Relaxed structures: P63/mmc BN(0001) on R-3m RbLuS2(0001)

14 cells of BN(0001) on 6 of RbLuS2(0001), with [5-4-10] along [1-100]; the film is strained by +3.3% and +3.3% in the plane and +0.4% along its normal. The learned potential PET-MAD placed the film on the substrate, for up to three pairs of terminations. DFT then relaxed up to 6 Å on each side of the interface, with the rest of the substrate held and the rest of the film rigid, and the same atoms of each slab alone.

The interface (84 B, 18 Lu, 84 N, 18 Rb and 36 S atoms), relaxed in r2SCAN+rVV10:
240
Lattice="-5.9229 -3.4196 0 5.9229 -10.2587 0 0 0 56" pbc="T T F"
Rb 1.953 -10.271 6.811
Rb -0.021 -6.852 6.811
Rb -1.996 -3.432 6.811
S -0.009 -11.401 8.89
S 3.946 -11.398 8.881
S -1.984 -7.982 8.89
S 1.972 -7.978 8.881
S -3.958 -4.562 8.89
S -0.002 -4.559 8.881
Lu 1.95 -12.549 10.344
Lu -0.024 -9.129 10.344
Lu 3.956 -9.115 10.323
Lu -1.998 -5.71 10.344
Lu 1.981 -5.695 10.323
Lu 0.007 -2.275 10.323
S 1.977 -10.255 11.79
S 5.911 -10.263 11.791
S 0.003 -6.835 11.79
S 3.937 -6.844 11.791
S -1.971 -3.415 11.79
S 1.962 -3.424 11.791
Rb 0 -11.399 14.11
Rb -1.974 -7.979 14.11
Rb 1.974 -7.979 14.11
Rb -3.949 -4.559 14.11
Rb 0 -4.559 14.11
Rb -1.974 -1.14 14.11
S 0 -9.119 16.468
S 3.949 -9.119 16.468
S -1.974 -5.699 16.468
S 1.974 -5.699 16.468
S -3.949 -2.28 16.468
S 0 -2.28 16.468
Lu 1.974 -10.259 17.91
Lu 0 -6.839 17.91
Lu 3.949 -6.839 17.91
Lu -1.974 -3.42 17.91
Lu 1.974 -3.42 17.91
Lu 0 0 17.91
S 0 -11.399 19.352
S -1.974 -7.979 19.352
S 1.974 -7.979 19.352
S -3.949 -4.559 19.352
S 0 -4.559 19.352
S -1.974 -1.14 19.352
Rb 0 -9.119 21.71
Rb 3.949 -9.119 21.71
Rb -1.974 -5.699 21.71
Rb 1.974 -5.699 21.71
Rb -3.949 -2.28 21.71
Rb 0 -2.28 21.71
S -1.968 -10.254 24.072
S 1.967 -10.263 24.081
S -3.942 -6.835 24.073
S -0.008 -6.843 24.082
S -5.916 -3.415 24.072
S -1.982 -3.424 24.081
Lu -0.02 -11.41 25.524
Lu -1.995 -7.989 25.526
Lu 1.994 -7.967 25.511
Lu -3.968 -4.571 25.525
Lu 0.019 -4.548 25.512
Lu -1.954 -1.129 25.511
S -0.006 -9.122 26.956
S 3.957 -9.114 26.959
S -1.981 -5.702 26.958
S 1.982 -5.694 26.96
S -3.954 -2.284 26.955
S 0.008 -2.275 26.961
Rb 1.978 -10.259 28.981
Rb 0.006 -6.835 28.988
Rb -1.969 -3.413 28.992
B 0.042 -13.37 32.316
N 1.171 -12.389 32.328
B 0.885 -10.924 32.34
N -0.522 -10.432 32.328
B 3.432 -10.432 32.331
N 2.019 -9.948 32.333
N 4.556 -9.459 32.324
B -0.807 -8.969 32.322
N -2.215 -8.481 32.322
B 1.738 -8.481 32.338
N 0.326 -7.993 32.326
B 4.276 -7.993 32.315
N 2.864 -7.507 32.324
B -2.499 -7.018 32.322
N -3.905 -6.526 32.321
B 0.045 -6.525 32.347
N -1.367 -6.04 32.325
B 2.584 -6.041 32.315
N 1.172 -5.549 32.32
B -4.189 -5.063 32.316
B -1.648 -4.573 32.333
N -3.058 -4.085 32.322
B 0.893 -4.081 32.313
N -0.521 -3.594 32.316
B -3.341 -2.618 32.329
B -0.799 -2.127 32.325
N -2.212 -1.639 32.318
N 0.327 -1.155 32.325
N 0.04 -13.38 35.616
B 1.166 -12.401 35.617
N 0.88 -10.937 35.616
B -0.53 -10.449 35.615
N 3.422 -10.448 35.615
B 2.01 -9.963 35.614
B 4.552 -9.471 35.613
N -0.806 -8.983 35.617
B -2.217 -8.498 35.618
N 1.727 -8.497 35.617
B 0.318 -8.005 35.619
N 4.264 -8.005 35.618
B 2.853 -7.517 35.617
N -2.505 -7.032 35.616
B -3.914 -6.54 35.615
N 0.038 -6.539 35.618
B -1.375 -6.054 35.617
N 2.575 -6.051 35.617
B 1.166 -5.564 35.616
N -4.196 -5.074 35.614
N -1.651 -4.585 35.615
B -3.064 -4.101 35.613
N 0.884 -4.101 35.616
B -0.524 -3.608 35.613
N -3.348 -2.635 35.615
N -0.813 -2.145 35.614
B -2.222 -1.656 35.61
B 0.315 -1.168 35.613
B 0.05 -13.363 38.904
N 1.178 -12.386 38.904
B 0.896 -10.92 38.904
N -0.514 -10.432 38.904
B 3.434 -10.432 38.904
N 2.024 -9.943 38.904
N 4.563 -9.455 38.904
B -0.796 -8.966 38.904
N -2.206 -8.477 38.904
B 1.742 -8.477 38.904
N 0.332 -7.989 38.904
B 4.281 -7.989 38.904
N 2.87 -7.5 38.904
B -2.488 -7.012 38.904
N -3.898 -6.523 38.904
B 0.05 -6.523 38.904
N -1.36 -6.035 38.904
B 2.588 -6.035 38.904
N 1.178 -5.546 38.904
B -4.181 -5.058 38.904
B -1.642 -4.569 38.904
N -3.052 -4.081 38.904
B 0.896 -4.081 38.904
N -0.514 -3.592 38.904
B -3.334 -2.615 38.904
B -0.796 -2.127 38.904
N -2.206 -1.638 38.904
N 0.332 -1.15 38.904
N 0.05 -13.363 42.152
B 1.178 -12.386 42.152
N 0.896 -10.92 42.152
B -0.514 -10.432 42.152
N 3.434 -10.432 42.152
B 2.024 -9.943 42.152
B 4.563 -9.455 42.152
N -0.796 -8.966 42.152
B -2.206 -8.477 42.152
N 1.742 -8.477 42.152
B 0.332 -7.989 42.152
N 4.281 -7.989 42.152
B 2.87 -7.5 42.152
N -2.488 -7.012 42.152
B -3.898 -6.523 42.152
N 0.05 -6.523 42.152
B -1.36 -6.035 42.152
N 2.588 -6.035 42.152
B 1.178 -5.546 42.152
N -4.181 -5.058 42.152
N -1.642 -4.569 42.152
B -3.052 -4.081 42.152
N 0.896 -4.081 42.152
B -0.514 -3.592 42.152
N -3.334 -2.615 42.152
N -0.796 -2.127 42.152
B -2.206 -1.638 42.152
B 0.332 -1.15 42.152
B 0.048 -13.368 45.558
N 1.176 -12.391 45.558
B 0.895 -10.925 45.558
N -0.516 -10.437 45.558
B 3.433 -10.437 45.558
N 2.023 -9.949 45.558
N 4.561 -9.46 45.558
B -0.798 -8.971 45.558
N -2.208 -8.483 45.558
B 1.741 -8.483 45.558
N 0.33 -7.995 45.558
B 4.279 -7.994 45.558
N 2.869 -7.506 45.558
B -2.49 -7.017 45.558
N -3.9 -6.529 45.558
B 0.048 -6.529 45.558
N -1.362 -6.041 45.558
B 2.587 -6.04 45.558
N 1.177 -5.552 45.558
B -4.182 -5.063 45.558
B -1.644 -4.575 45.558
N -3.054 -4.087 45.558
B 0.895 -4.086 45.558
N -0.516 -3.598 45.558
B -3.336 -2.621 45.558
B -0.798 -2.132 45.558
N -2.208 -1.644 45.558
N 0.33 -1.155 45.558
N 0.062 -13.36 48.946
B 1.19 -12.383 48.944
N 0.908 -10.917 48.946
B -0.502 -10.428 48.944
N 3.446 -10.429 48.946
B 2.036 -9.94 48.944
B 4.575 -9.452 48.944
N -0.784 -8.963 48.946
B -2.194 -8.475 48.944
N 1.754 -8.474 48.946
B 0.344 -7.986 48.944
N 4.292 -7.986 48.946
B 2.883 -7.497 48.944
N -2.476 -7.009 48.946
B -3.886 -6.52 48.944
N 0.062 -6.52 48.946
B -1.348 -6.032 48.944
N 2.6 -6.032 48.946
B 1.19 -5.543 48.944
N -4.169 -5.055 48.946
N -1.63 -4.566 48.946
B -3.04 -4.078 48.944
N 0.908 -4.078 48.946
B -0.502 -3.589 48.944
N -3.323 -2.612 48.946
N -0.784 -2.124 48.946
B -2.194 -1.635 48.944
B 0.344 -1.147 48.944

The strained slab of P63/mmc BN(0001) alone (84 B and 84 N atoms), relaxed in r2SCAN+rVV10:
168
Lattice="-5.9229 -3.4196 0 5.9229 -10.2587 0 0 0 30.24" pbc="T T F"
B 0.074 -13.386 6.704
N 1.201 -12.408 6.702
B 0.921 -10.943 6.704
N -0.49 -10.455 6.702
B 3.459 -10.455 6.704
N 2.048 -9.966 6.702
N 4.586 -9.478 6.702
B -0.772 -8.99 6.704
N -2.183 -8.501 6.702
B 1.766 -8.5 6.704
N 0.355 -8.012 6.702
B 4.305 -8.012 6.704
N 2.894 -7.524 6.702
B -2.465 -7.035 6.704
N -3.876 -6.547 6.702
B 0.074 -6.546 6.704
N -1.337 -6.059 6.702
B 2.613 -6.058 6.704
N 1.202 -5.57 6.702
B -4.156 -5.081 6.704
B -1.618 -4.593 6.704
N -3.029 -4.104 6.702
B 0.92 -4.104 6.704
N -0.491 -3.615 6.702
B -3.311 -2.638 6.704
B -0.772 -2.15 6.704
N -2.183 -1.662 6.702
N 0.356 -1.173 6.702
N 0.072 -13.384 10.089
B 1.2 -12.407 10.089
N 0.918 -10.941 10.089
B -0.492 -10.453 10.089
N 3.456 -10.453 10.089
B 2.046 -9.964 10.089
B 4.585 -9.476 10.089
N -0.774 -8.987 10.089
B -2.184 -8.499 10.089
N 1.765 -8.499 10.089
B 0.355 -8.01 10.089
N 4.303 -8.011 10.089
B 2.893 -7.522 10.089
N -2.467 -7.034 10.089
B -3.877 -6.545 10.089
N 0.071 -6.545 10.089
B -1.339 -6.057 10.089
N 2.61 -6.056 10.089
B 1.2 -5.568 10.089
N -4.16 -5.08 10.089
N -1.621 -4.591 10.089
B -3.031 -4.103 10.089
N 0.918 -4.103 10.089
B -0.492 -3.614 10.089
N -3.313 -2.637 10.089
N -0.775 -2.149 10.089
B -2.185 -1.66 10.089
B 0.353 -1.172 10.089
B 0.063 -13.383 13.497
N 1.191 -12.406 13.497
B 0.909 -10.941 13.497
N -0.501 -10.452 13.497
B 3.447 -10.452 13.497
N 2.037 -9.964 13.497
N 4.575 -9.475 13.497
B -0.783 -8.987 13.497
N -2.193 -8.498 13.497
B 1.755 -8.498 13.497
N 0.345 -8.01 13.497
B 4.293 -8.01 13.497
N 2.883 -7.521 13.497
B -2.475 -7.033 13.497
N -3.886 -6.544 13.497
B 0.063 -6.544 13.497
N -1.347 -6.056 13.497
B 2.601 -6.056 13.497
N 1.191 -5.567 13.497
B -4.168 -5.079 13.497
B -1.629 -4.59 13.497
N -3.04 -4.102 13.497
B 0.909 -4.102 13.497
N -0.501 -3.613 13.497
B -3.322 -2.636 13.497
B -0.783 -2.148 13.497
N -2.193 -1.659 13.497
N 0.345 -1.171 13.497
N 0.063 -13.383 16.745
B 1.191 -12.406 16.745
N 0.909 -10.941 16.745
B -0.501 -10.452 16.745
N 3.447 -10.452 16.745
B 2.037 -9.964 16.745
B 4.575 -9.475 16.745
N -0.783 -8.987 16.745
B -2.193 -8.498 16.745
N 1.755 -8.498 16.745
B 0.345 -8.01 16.745
N 4.293 -8.01 16.745
B 2.883 -7.521 16.745
N -2.475 -7.033 16.745
B -3.886 -6.544 16.745
N 0.063 -6.544 16.745
B -1.347 -6.056 16.745
N 2.601 -6.056 16.745
B 1.191 -5.567 16.745
N -4.168 -5.079 16.745
N -1.629 -4.59 16.745
B -3.04 -4.102 16.745
N 0.909 -4.102 16.745
B -0.501 -3.613 16.745
N -3.322 -2.636 16.745
N -0.783 -2.148 16.745
B -2.193 -1.659 16.745
B 0.345 -1.171 16.745
N 1.189 -12.412 20.15
N -0.503 -10.458 20.15
N 2.035 -9.97 20.15
N 4.574 -9.481 20.15
N -2.195 -8.504 20.15
N 0.343 -8.016 20.15
N 2.882 -7.527 20.15
N -3.887 -6.55 20.15
N -1.349 -6.061 20.15
N 1.189 -5.573 20.15
N -3.041 -4.107 20.15
N -0.503 -3.619 20.15
N -2.195 -1.665 20.15
N 0.343 -1.176 20.15
B 0.061 -13.389 20.15
B 0.907 -10.946 20.15
B 3.446 -10.458 20.15
B -0.785 -8.992 20.15
B 1.753 -8.504 20.15
B 4.292 -8.015 20.15
B -2.477 -7.038 20.15
B 0.061 -6.55 20.15
B 2.6 -6.061 20.15
B -4.169 -5.084 20.15
B -1.631 -4.596 20.15
B 0.907 -4.107 20.15
B -3.323 -2.641 20.15
B -0.785 -2.153 20.15
N 0.075 -13.38 23.538
B 1.203 -12.403 23.536
N 0.921 -10.938 23.538
B -0.489 -10.449 23.536
N 3.459 -10.449 23.538
B 2.049 -9.961 23.536
B 4.588 -9.472 23.536
N -0.771 -8.984 23.538
B -2.181 -8.495 23.536
N 1.767 -8.495 23.538
B 0.357 -8.007 23.536
N 4.305 -8.007 23.538
B 2.895 -7.518 23.536
N -2.464 -7.03 23.538
B -3.874 -6.541 23.536
N 0.075 -6.541 23.538
B -1.335 -6.053 23.536
N 2.613 -6.053 23.538
B 1.203 -5.564 23.536
N -4.156 -5.076 23.538
N -1.618 -4.587 23.538
B -3.027 -4.099 23.536
N 0.921 -4.099 23.538
B -0.489 -3.61 23.536
N -3.31 -2.633 23.538
N -0.771 -2.145 23.538
B -2.181 -1.656 23.536
B 0.357 -1.168 23.536
